Relaxed structures: amorphous Si85La15 oxide

A learned potential made each cell by melting and quenching, and DFT then relaxed it at 0 K.

A cell of the glass, with its volume free (La4O64Si29), relaxed in r2SCAN+rVV10:
97
Lattice="11.237 0 0 0 11.237 0 0 0 11.237" pbc="T T T"
Si 9.693 11.018 0.043
O 3.427 3.775 0.127
Si 1.433 0.005 0.314
Si 2.236 4.854 0.349
O 2.656 6.374 0.303
O 4.772 1.59 0.433
O 2.172 1.422 0.627
Si 7.208 9.521 0.629
O 6.197 10.738 0.555
O 6.312 4.045 0.72
O 11.126 11.193 0.819
O 2.321 9.968 0.901
O 9.804 3.512 0.974
O 8.71 10.044 1.002
Si 5.388 0.558 1.48
O 4.319 8.356 1.717
O 6.906 8.354 1.73
O 1.722 4.469 1.849
La 9.596 7.746 2.142
Si 3.372 9.647 2.119
Si 6.608 4.706 2.17
O 8.185 5.219 2.191
O 5.674 6.029 2.241
Si 9.531 4.306 2.328
O 4.29 10.955 2.308
Si 5.592 7.629 2.442
O 6.368 1.249 2.536
O 10.692 5.452 2.618
O 0.185 8.776 2.732
Si 1 5.025 3.139
O 6.52 3.649 3.391
O 2.65 9.316 3.497
O 9.515 3.301 3.585
Si 6.356 2.092 3.921
O 1.708 6.272 3.857
Si 1.076 9.342 3.919
O 8.411 7.829 4.037
O 5.707 7.908 4.02
O 0.766 3.835 4.2
O 0.718 10.863 4.322
O 4.963 2.056 4.738
Si 7.104 8.374 4.74
O 9.378 10.929 4.743
Si 10.615 3.241 4.797
O 6.925 9.989 4.802
O 7.445 1.387 4.911
Si 10.818 0.179 5.33
O 10.862 1.788 5.341
O 0.979 8.381 5.253
Si 1.702 6.927 5.359
Si 7.922 11.132 5.454
O 3.194 7.015 5.928
O 10.089 4.206 5.98
O 0.78 6.011 6.313
O 7.113 7.766 6.28
Si 4.958 1.962 6.376
O 9.556 6.66 6.744
O 10.999 10.873 6.807
O 5.196 0.482 6.912
O 3.554 2.602 6.903
O 6.127 3.002 6.902
O 4.876 5.318 6.942
Si 10.639 5.428 6.865
O 7.973 10.745 7.019
Si 7.988 6.754 7.193
Si 3.926 6.578 7.327
O 7.41 5.282 7.435
Si 6.015 4.426 7.627
O 2.235 0.497 7.651
O 4.798 7.806 7.97
La 10.409 9.251 8.024
La 5.906 9.925 7.973
Si 2.592 2.03 8.056
O 1.331 3.038 8.195
O 10.798 4.991 8.409
O 1.544 9.099 8.433
O 2.864 6.196 8.471
O 8.166 7.595 8.583
Si 2.294 10.52 8.729
Si 0.373 3.83 9.223
O 5.786 4.191 9.234
O 3.803 10.154 9.211
O 3.348 1.963 9.496
O 10.558 2.735 9.798
La 3.15 7.84 9.925
O 9.761 10.289 9.878
O 1.387 11.095 9.966
O 8.137 3.597 10.187
Si 7.949 7.378 10.191
O 7.028 8.757 10.435
O 1.077 4.499 10.498
Si 6.799 4.462 10.462
O 7.028 6.077 10.46
Si 9.345 2.752 10.848
Si 3.4 2.196 11.086
O 9.258 7.393 11.065
O 8.943 1.231 11.218

A cell of the glass, with its volume free (La4O64Si29), relaxed in r2SCAN+rVV10:
97
Lattice="11.2518 0 0 0 11.2518 0 0 0 11.2518" pbc="T T T"
Si 1.975 0.067 0.033
O 7.673 6.265 0.042
O 5.613 1.608 0.289
Si 4.737 0.271 0.382
O 1.886 7.249 0.626
O 9.623 9.681 0.605
O 0.648 0.806 0.652
O 3.215 0.533 0.95
Si 9.264 3.257 0.959
Si 6.23 2.894 1.074
O 7.846 2.585 1.273
O 4.272 6.14 1.287
O 5.328 10.421 1.38
Si 8.181 5.993 1.543
Si 6.542 9.363 1.478
O 9.267 4.773 1.599
Si 2.642 6.224 1.612
O 1.905 4.819 1.708
O 10.562 2.67 1.83
Si 11.152 1.158 2.079
O 5.917 8.009 2.134
O 8.895 7.265 2.163
Si 9.322 10.043 2.156
O 9.858 0.3 2.402
O 6.826 5.6 2.38
Si 5.437 6.476 2.368
O 7.717 9.963 2.438
O 5.554 3.127 2.48
O 2.594 7.016 3.076
O 10.134 9.168 3.245
O 0.96 1.168 3.281
La 0.274 4.589 3.365
Si 9.727 7.622 3.541
O 4.817 5.993 3.823
O 10.939 6.652 3.77
Si 3.307 6.406 4.384
La 6.17 3.713 4.648
O 8.651 7.523 4.734
Si 1.561 1.13 4.799
O 8.418 4.018 4.82
O 2.337 5.167 4.841
O 2.719 0.016 4.982
O 2.231 2.578 4.996
O 10.989 3.605 5.322
O 3.559 7.398 5.617
O 6.202 7.627 5.561
Si 2.773 3.871 5.802
O 4.695 9.732 5.768
O 0.424 0.739 5.87
Si 9.498 3.478 5.859
O 4.332 3.987 5.898
O 4.893 1.105 6.031
Si 7.744 7.651 6.031
Si 3.891 11.077 6.086
Si 4.842 8.199 6.215
O 9.257 1.873 6.261
O 8.056 9.018 6.828
Si 10.489 1.009 6.913
O 7.965 6.39 7.02
O 6.546 2.963 7.051
O 2.007 3.976 7.233
Si 5.587 1.736 7.404
O 9.343 4.152 7.378
O 10.549 8.395 7.433
O 9.757 10.907 7.399
O 0.994 6.404 7.551
O 3.28 10.944 7.617
O 4.933 8.022 7.814
Si 9.318 9.409 7.757
Si 8.726 5.465 8.085
O 6.498 0.668 8.185
Si 2 5.293 8.195
O 10.864 1.779 8.278
O 3.5 5.88 8.256
O 4.259 1.949 8.442
Si 11.151 7.241 8.397
La 8.197 1.976 8.848
O 9.913 6.267 8.846
Si 3.621 0.548 8.954
Si 4.33 7.062 8.966
O 7.635 4.856 9.137
O 8.961 9.203 9.312
O 1.47 4.845 9.633
O 0.634 7.914 9.669
O 2.187 0.825 9.806
O 5.523 6.369 9.811
La 0.625 2.867 9.949
O 3.336 7.98 9.858
O 4.475 11.01 10.097
Si 6.679 5.392 10.346
O 8.435 0.308 10.389
Si 1.914 8.203 10.603
O 9.67 3.189 10.668
Si 8.522 9.996 10.659
O 1.796 9.753 11.092
O 6.177 4.084 11.164
O 7.159 9.247 11.233
